Relaxed crystal structures

La3ZnN2 (P63/mmc), relaxed in r2SCAN:
{"group": "P6_3/mmc", "cell": {"a": 3.763, "c": 21.622}, "sites": [["Zn", "2b", 0, 0, 0.25], ["La", "2a", 0, 0, 0], ["La", "4f", "1/3", "2/3", 0.1363], ["N", "4f", "1/3", "2/3", 0.5742]]}

La2ZnGaN2 (P4mm), relaxed in r2SCAN:
{"group": "P4mm", "cell": {"a": 3.77, "c": 7.595}, "sites": [["Ga", "1a", 0, 0, 0.069], ["N", "1a", 0, 0, 0.3318], ["La", "1a", 0, 0, 0.6624], ["La", "1b", 0.5, 0.5, 0.3299], ["N", "1b", 0.5, 0.5, 0.6532], ["Zn", "1b", 0.5, 0.5, 0.9214]]}

La3Zn2N3 (I4/mmm), relaxed in r2SCAN:
{"group": "I4/mmm", "cell": {"a": 3.726, "c": 20.692}, "sites": [["La", "2a", 0, 0, 0], ["N", "2b", 0, 0, 0.5], ["N", "4e", 0, 0, 0.1232], ["Zn", "4e", 0, 0, 0.2214], ["La", "4e", 0, 0, 0.3748]]}

Zn6ScHfN6 (P-3m1), relaxed in r2SCAN:
{"group": "P-3m1", "cell": {"a": 3.302, "c": 17.113}, "sites": [["Hf", "1a", 0, 0, 0], ["Sc", "1b", 0, 0, 0.5], ["N", "2d", "2/3", "1/3", 0.0757], ["Zn", "2d", "1/3", "2/3", 0.1335], ["N", "2d", "1/3", "2/3", 0.2517], ["Zn", "2d", "2/3", "1/3", 0.2541], ["Zn", "2d", "1/3", "2/3", 0.3724], ["N", "2d", "2/3", "1/3", 0.4268]]}

Ca2Y3Zn2N5 (I4/mmm), relaxed in r2SCAN:
{"group": "I4/mmm", "cell": {"a": 3.465, "c": 30.094}, "sites": [["Y", "2a", 0, 0, 0], ["N", "2b", 0, 0, 0.5], ["N", "4e", 0, 0, 0.0799], ["Y", "4e", 0, 0, 0.4181], ["Ca", "4e", 0, 0, 0.1611], ["N", "4e", 0, 0, 0.3366], ["Zn", "4e", 0, 0, 0.2738]]}

Sr2LaZnTe2 (P-3m1), relaxed in r2SCAN:
{"group": "P-3m1", "cell": {"a": 4.534, "c": 12.046}, "sites": [["La", "1a", 0, 0, 0], ["Te", "2d", "1/3", "2/3", 0.1596], ["Sr", "2d", "2/3", "1/3", 0.3356], ["Zn", "1b", 0, 0, 0.5]]}

Ba2LaZnTe2 (P-3m1), relaxed in r2SCAN:
{"group": "P-3m1", "cell": {"a": 4.669, "c": 12.564}, "sites": [["La", "1a", 0, 0, 0], ["Te", "2d", "1/3", "2/3", 0.1469], ["Ba", "2d", "2/3", "1/3", 0.3271], ["Zn", "1b", 0, 0, 0.5]]}

Ba4FeZnN2 (P4/mmm), relaxed in r2SCAN:
{"group": "P4/mmm", "cell": {"a": 4.176, "c": 12.642}, "sites": [["Fe", "1a", 0, 0, 0], ["N", "2g", 0, 0, 0.1453], ["Ba", "2h", 0.5, 0.5, 0.1423], ["Ba", "2g", 0, 0, 0.3498], ["Zn", "1d", 0.5, 0.5, 0.5]]}

Ca2Lu3Zn2N5 (I4/mmm), relaxed in r2SCAN:
{"group": "I4/mmm", "cell": {"a": 3.395, "c": 29.492}, "sites": [["Lu", "2a", 0, 0, 0], ["N", "2b", 0, 0, 0.5], ["N", "4e", 0, 0, 0.0782], ["Lu", "4e", 0, 0, 0.4193], ["Ca", "4e", 0, 0, 0.1602], ["N", "4e", 0, 0, 0.3387], ["Zn", "4e", 0, 0, 0.2739]]}
